Relaxed crystal structures

NdRe2Fe10 (Immm), relaxed in r2SCAN:
{"group": "Immm", "cell": {"a": 4.787, "b": 8.498, "c": 8.76}, "sites": [["Nd", "2a", 0, 0, 0], ["Re", "4i", 0, 0, 0.3631], ["Fe", "4g", 0, 0.3585, 0], ["Fe", "4h", 0, 0.2867, 0.5], ["Fe", "4j", 0.5, 0, 0.2357], ["Fe", "8k", 0.25, 0.25, 0.25]]}

NdFe2P2 (I4/mmm), relaxed in r2SCAN:
{"group": "I4/mmm", "cell": {"a": 3.79, "c": 11.287}, "sites": [["Nd", "2a", 0, 0, 0], ["Fe", "4d", 0, 0.5, 0.25], ["P", "4e", 0, 0, 0.3608]]}

Nd2Fe12P7 (P-6), relaxed in r2SCAN:
{"group": "P-6", "cell": {"a": 9.393, "c": 3.624}, "sites": [["Nd", "1a", 0, 0, 0], ["Nd", "1d", "1/3", "2/3", 0.5], ["Fe", "3j", 0.0919, 0.3791, 0], ["Fe", "3j", 0.3982, 0.2207, 0], ["Fe", "3k", 0.0618, 0.7703, 0.5], ["Fe", "3k", 0.548, 0.1163, 0.5], ["P", "1e", "2/3", "1/3", 0], ["P", "3j", 0.071, 0.621, 0], ["P", "3k", 0.2671, 0.059, 0.5]]}
